Relaxed structures from a DFT study of these cases:
- octylphosphonic acid adsorbed on amorphous SiO2 with 4.1 OH per nm²
- the reaction OctPO3H2 → C8H18O3P* + H* (by O-H scission, opening one of the surface's Si-O bonds; OctPO3H2 = octylphosphonic acid) on amorphous SiO2 with 4.1 OH per nm²
- the reaction OH* + OctPO3H2 → C8H18O3P* + H2O (OctPO3H2 = octylphosphonic acid) on amorphous SiO2 with 4.1 OH per nm²

They can include metastable forms and reference structures, such as a clean host or a free molecule. Learned potentials proposed many of the starting structures, and made any amorphous part.

A slab (C8H43O123PSi58), relaxed in r2SCAN+rVV10 with the first 68 atoms held:
233
Lattice="16.9037 0 0 -0.0083 17.1644 0 0 0 32.5" pbc="T T F"
H 10.616 1.342 6
H 2.16 9.924 6
H 2.668 0.668 6.221
H 15.612 7.37 6.189
H 7.798 8.538 6.236
H 11.116 9.25 6.221
H 7.156 15.953 6.189
H 16.245 17.12 6.236
O 8.445 7.943 6.618
O 16.893 16.526 6.618
O 2.127 1.013 6.933
O 10.575 9.595 6.933
O 16.772 5.327 7.092
O 8.316 13.909 7.092
H 2.018 3.974 7.212
H 10.465 12.556 7.212
Si 10.798 1.415 7.449
Si 15.903 6.655 7.436
Si 2.342 9.997 7.449
Si 7.447 15.237 7.436
O 12.301 2.023 7.744
Si 9.534 8.569 7.654
O 3.845 10.605 7.744
Si 1.078 17.151 7.654
H 5.013 0.811 7.884
H 13.461 9.393 7.884
Si 1.007 4.649 8.027
Si 9.455 13.231 8.027
O 9.667 2.399 8.086
O 14.518 6.223 8.148
O 2.218 8.501 8.092
O 1.211 10.981 8.086
O 6.062 14.805 8.148
O 10.665 17.083 8.092
O 10.306 7.273 8.21
O 1.85 15.855 8.21
O 16.693 7.598 8.481
O 8.237 16.18 8.481
O 14.925 2.126 8.704
O 6.469 10.708 8.704
O 0.375 0.865 8.784
O 1.732 5.891 8.81
O 8.822 9.447 8.784
O 10.179 14.474 8.81
O 10.386 4.781 8.875
O 1.93 13.363 8.875
Si 13.327 1.973 9.001
O 0.263 3.551 8.951
Si 1.32 7.47 8.968
Si 4.871 10.555 9.001
O 8.71 12.133 8.951
Si 9.767 16.052 8.968
Si 16.445 2.143 9.301
Si 9.608 3.451 9.312
Si 10.825 6.255 9.347
Si 7.989 10.725 9.301
Si 1.152 12.034 9.312
Si 2.369 14.837 9.347
O 13.062 0.506 9.647
O 4.605 9.089 9.647
O 8.096 3.811 9.835
O 16.543 12.393 9.835
O 12.956 3.131 10.101
O 4.5 11.713 10.101
O 10.351 2.717 10.562
O 1.894 11.3 10.562
O 10.039 6.651 10.685
O 1.583 15.233 10.685
Si 5.176 0.866 9.33
Si 13.62 9.44 9.328
O 6.312 1.989 9.458
O 14.739 10.576 9.468
O 12.414 6.219 9.665
Si 14.007 6.521 9.671
O 3.959 14.798 9.658
Si 5.549 15.107 9.671
O 14.199 8.086 9.99
O 5.74 16.671 9.986
O 12.25 9.777 10.138
O 3.83 1.233 10.158
O 1.254 7.87 10.537
O 9.701 16.454 10.537
Si 7.002 2.894 10.571
Si 15.448 11.48 10.572
O 14.897 5.767 10.81
O 6.433 14.359 10.821
O 16.494 1.978 10.902
O 8.032 10.558 10.899
Si 13.199 0.094 11.215
Si 4.745 8.685 11.218
O 5.82 3.758 11.277
O 14.273 12.348 11.279
O 2.113 2.531 11.547
O 6.161 7.997 11.517
O 10.551 11.104 11.529
O 14.603 16.564 11.508
O 7.909 1.99 11.578
Si 11.711 9.988 11.649
O 16.356 10.566 11.571
Si 3.266 1.398 11.67
Si 13.173 3.001 11.705
O 3.531 7.759 11.714
Si 4.719 11.589 11.705
O 8.604 12.969 11.745
O 11.975 16.338 11.712
O 0.156 4.373 11.776
Si 9.467 2.361 11.913
Si 0.565 2.796 11.914
Si 1.009 10.945 11.91
Si 9.004 11.394 11.897
O 14.653 3.509 12.039
Si 15.522 4.868 12.013
Si 1.961 8.1 11.966
O 6.199 12.094 12.038
Si 7.068 13.455 12.015
Si 10.406 16.676 11.97
O 13.118 1.445 12.103
Si 10.043 7.337 12.141
O 4.664 10.033 12.103
Si 1.595 15.929 12.143
O 2.713 17.123 12.218
O 11.186 8.535 12.253
O 8.626 8.038 12.376
O 0.161 16.608 12.376
O 10.189 1.045 12.493
O 1.735 9.631 12.49
O 4.441 2.002 12.649
O 12.901 10.569 12.612
Si 5.188 3.453 12.744
O 12.182 3.771 12.725
Si 13.639 12.029 12.744
O 3.726 12.361 12.72
O 9.381 3.676 12.846
Si 7.092 7.866 12.829
O 0.917 12.251 12.849
Si 15.534 16.44 12.822
O 1.428 7.174 13.172
O 9.879 15.742 13.17
O 4.141 4.544 13.35
O 10.221 6.191 13.274
O 12.587 13.105 13.346
O 1.754 14.77 13.269
O 0.379 2.225 13.404
O 6.801 6.37 13.367
O 8.806 10.836 13.383
O 15.233 14.954 13.384
O 15.417 5.441 13.521
O 6.987 13.998 13.535
O 6.49 3.631 13.715
O 14.942 12.201 13.713
O 15.262 0.496 13.883
H 12.104 8.333 13.868
O 6.83 9.062 13.916
Si 9.689 4.807 13.964
Si 1.225 13.392 13.957
Si 12.215 3.667 14.379
Si 6.847 5.092 14.371
Si 3.761 12.262 14.373
Si 15.283 13.665 14.377
H 13.024 1.58 14.453
Si 16.184 1.73 14.473
Si 7.748 10.306 14.482
H 4.636 10.204 14.557
Si 1.933 7.253 14.729
O 12.559 8.258 14.724
Si 10.383 15.786 14.733
O 12.321 2.111 14.848
O 15.286 3.022 14.828
Si 4.108 5.239 14.838
O 3.474 6.709 14.755
O 3.861 10.703 14.841
O 6.819 11.571 14.848
O 11.929 15.256 14.757
O 10.819 4.229 14.939
Si 14.952 4.629 14.879
O 8.37 5.039 14.886
O 2.364 12.821 14.929
O 4.898 13.229 14.944
Si 6.512 13.187 14.893
O 16.812 13.617 14.887
Si 12.537 13.77 14.855
O 13.341 4.647 14.953
H 2.441 9.43 15.108
H 10.859 0.803 15.151
O 10.26 0.079 15.385
O 5.631 5.328 15.425
O 1.826 8.722 15.359
O 14.071 13.881 15.434
O 1.042 6.242 15.642
O 11.237 10.277 15.641
O 9.507 14.737 15.615
O 0.131 1.202 15.745
O 8.615 9.754 15.735
O 3.124 4.405 15.838
H 14.617 9.567 15.818
H 9.514 10.164 15.765
H 11.526 11.923 15.769
O 11.573 12.909 15.824
H 1.544 5.469 15.948
P 11.816 8.924 15.94
H 10.035 13.967 15.898
H 3.22 3.458 15.957
H 16.368 5.834 16.063
H 7.941 14.358 16.091
O 15.525 5.354 16.181
O 7.09 13.888 16.2
H 9.779 8.296 16.28
H 16.588 0.719 16.441
O 10.674 7.923 16.388
H 0.008 10.371 16.43
C 14.25 9.825 16.816
H 13.893 10.861 16.762
H 2.369 10.95 16.977
C 13.082 8.901 17.185
H 13.421 7.864 17.286
C 16.571 10.628 17.44
H 16.236 11.672 17.4
H 4.816 11.452 17.452
C 15.399 9.73 17.811
H 1.775 12.359 17.823
H 15.742 8.69 17.86
C 2.055 11.308 17.962
H 12.626 9.194 18.134
H 4.269 12.974 18.148
C 0.841 10.505 18.404
C 4.476 11.926 18.377
H 1.123 9.448 18.486
H 15.038 9.985 18.815
C 3.238 11.222 18.918
H 3.469 10.168 19.109
H 5.305 11.899 19.086
H 0.529 10.821 19.407
H 2.956 11.652 19.885

A slab (H24O120Si58), relaxed in r2SCAN+rVV10 with the first 68 atoms held:
202
Lattice="16.9037 0 0 -0.0083 17.1644 0 0 0 32.5" pbc="T T F"
H 10.616 1.342 6
H 2.16 9.924 6
H 2.668 0.668 6.221
H 15.612 7.37 6.189
H 7.798 8.538 6.236
H 11.116 9.25 6.221
H 7.156 15.953 6.189
H 16.245 17.12 6.236
O 8.445 7.943 6.618
O 16.893 16.526 6.618
O 2.127 1.013 6.933
O 10.575 9.595 6.933
O 16.772 5.327 7.092
O 8.316 13.909 7.092
H 2.018 3.974 7.212
H 10.465 12.556 7.212
Si 10.798 1.415 7.449
Si 15.903 6.655 7.436
Si 2.342 9.997 7.449
Si 7.447 15.237 7.436
O 12.301 2.023 7.744
Si 9.534 8.569 7.654
O 3.845 10.605 7.744
Si 1.078 17.151 7.654
H 5.013 0.811 7.884
H 13.461 9.393 7.884
Si 1.007 4.649 8.027
Si 9.455 13.231 8.027
O 9.667 2.399 8.086
O 14.518 6.223 8.148
O 2.218 8.501 8.092
O 1.211 10.981 8.086
O 6.062 14.805 8.148
O 10.665 17.083 8.092
O 10.306 7.273 8.21
O 1.85 15.855 8.21
O 16.693 7.598 8.481
O 8.237 16.18 8.481
O 14.925 2.126 8.704
O 6.469 10.708 8.704
O 0.375 0.865 8.784
O 1.732 5.891 8.81
O 8.822 9.447 8.784
O 10.179 14.474 8.81
O 10.386 4.781 8.875
O 1.93 13.363 8.875
Si 13.327 1.973 9.001
O 0.263 3.551 8.951
Si 1.32 7.47 8.968
Si 4.871 10.555 9.001
O 8.71 12.133 8.951
Si 9.767 16.052 8.968
Si 16.445 2.143 9.301
Si 9.608 3.451 9.312
Si 10.825 6.255 9.347
Si 7.989 10.725 9.301
Si 1.152 12.034 9.312
Si 2.369 14.837 9.347
O 13.062 0.506 9.647
O 4.605 9.089 9.647
O 8.096 3.811 9.835
O 16.543 12.393 9.835
O 12.956 3.131 10.101
O 4.5 11.713 10.101
O 10.351 2.717 10.562
O 1.894 11.3 10.562
O 10.039 6.651 10.685
O 1.583 15.233 10.685
Si 5.178 0.865 9.329
Si 13.625 9.447 9.33
O 6.315 1.985 9.454
O 14.761 10.569 9.456
O 12.415 6.215 9.66
Si 14.006 6.524 9.67
O 3.959 14.796 9.66
Si 5.55 15.105 9.67
O 14.195 8.088 9.988
O 5.739 16.669 9.989
O 3.832 1.235 10.158
O 12.279 9.817 10.158
O 1.255 7.872 10.536
O 9.703 16.454 10.536
Si 7.003 2.892 10.568
Si 15.45 11.475 10.569
O 14.899 5.772 10.81
O 6.443 14.353 10.811
O 16.493 1.977 10.902
O 8.037 10.559 10.902
Si 13.202 0.098 11.215
Si 4.745 8.679 11.215
O 5.819 3.754 11.272
O 14.267 12.338 11.273
O 2.112 2.527 11.548
O 6.161 7.988 11.5
O 10.559 11.109 11.548
O 14.61 16.571 11.5
O 7.909 1.985 11.575
O 16.356 10.568 11.575
Si 3.268 1.398 11.669
Si 13.173 3.003 11.705
O 3.53 7.756 11.715
Si 11.715 9.98 11.669
Si 4.717 11.585 11.705
O 11.979 16.339 11.715
O 0.157 4.373 11.775
O 8.604 12.954 11.779
Si 9.466 2.362 11.91
Si 0.564 2.796 11.913
Si 1.009 10.944 11.91
Si 9.011 11.376 11.913
O 14.653 3.512 12.034
Si 15.523 4.87 12.011
Si 1.961 8.1 11.966
O 6.197 12.092 12.035
Si 7.066 13.451 12.012
Si 10.41 16.682 11.966
O 13.121 1.446 12.104
Si 10.058 7.345 12.143
O 4.663 10.028 12.104
Si 1.603 15.928 12.142
O 11.177 8.538 12.218
O 2.722 17.12 12.218
O 8.626 8.027 12.374
O 0.171 16.612 12.374
O 10.194 1.049 12.489
O 1.738 9.631 12.489
O 4.44 2.003 12.651
Si 5.187 3.455 12.739
O 12.181 3.77 12.725
O 12.886 10.587 12.651
Si 13.634 12.038 12.74
O 3.726 12.354 12.726
O 9.374 3.671 12.847
Si 7.094 7.862 12.812
O 0.919 12.254 12.847
Si 15.543 16.444 12.812
O 1.426 7.173 13.171
O 9.875 15.755 13.171
O 4.139 4.548 13.341
O 10.219 6.185 13.268
O 12.587 13.133 13.342
O 1.762 14.768 13.268
O 0.376 2.226 13.404
O 6.789 6.372 13.363
O 8.825 10.803 13.403
O 15.239 14.953 13.361
O 15.419 5.435 13.523
O 6.96 14.016 13.524
O 6.487 3.632 13.711
O 14.933 12.214 13.713
O 15.27 0.487 13.884
O 6.813 9.071 13.881
Si 9.684 4.81 13.956
Si 1.228 13.392 13.956
Si 12.21 3.674 14.377
Si 6.842 5.095 14.366
Si 3.754 12.256 14.378
Si 15.291 13.677 14.366
H 13.037 1.597 14.478
Si 16.178 1.731 14.47
H 4.575 10.176 14.47
Si 7.722 10.313 14.471
Si 1.925 7.249 14.73
Si 10.373 15.835 14.731
O 15.249 3.003 14.807
Si 4.103 5.239 14.831
O 3.47 6.709 14.757
O 6.795 11.585 14.811
Si 12.552 13.826 14.832
O 11.919 15.295 14.759
O 12.318 2.119 14.853
O 10.812 4.23 14.937
Si 14.949 4.617 14.875
O 13.336 4.656 14.95
O 8.365 5.041 14.882
O 3.859 10.699 14.851
O 2.356 12.814 14.937
Si 6.493 13.199 14.877
O 16.813 13.622 14.882
O 4.881 13.234 14.954
H 10.873 0.85 15.131
H 2.417 9.429 15.132
O 10.263 0.134 15.366
O 5.626 5.327 15.421
O 1.809 8.712 15.367
O 14.076 13.916 15.421
O 1.038 6.224 15.631
O 9.487 14.81 15.632
O 0.128 1.231 15.752
O 3.123 4.394 15.826
O 8.571 9.807 15.754
O 11.574 12.978 15.827
H 3.199 3.441 15.907
H 1.543 5.449 15.927
H 11.638 12.022 15.885
H 9.99 14.035 15.928
H 16.371 5.806 16.071
H 7.917 14.391 16.069
O 15.544 5.298 16.186
O 7.092 13.879 16.187
H 16.57 0.905 16.525
H 8.111 9.615 16.572
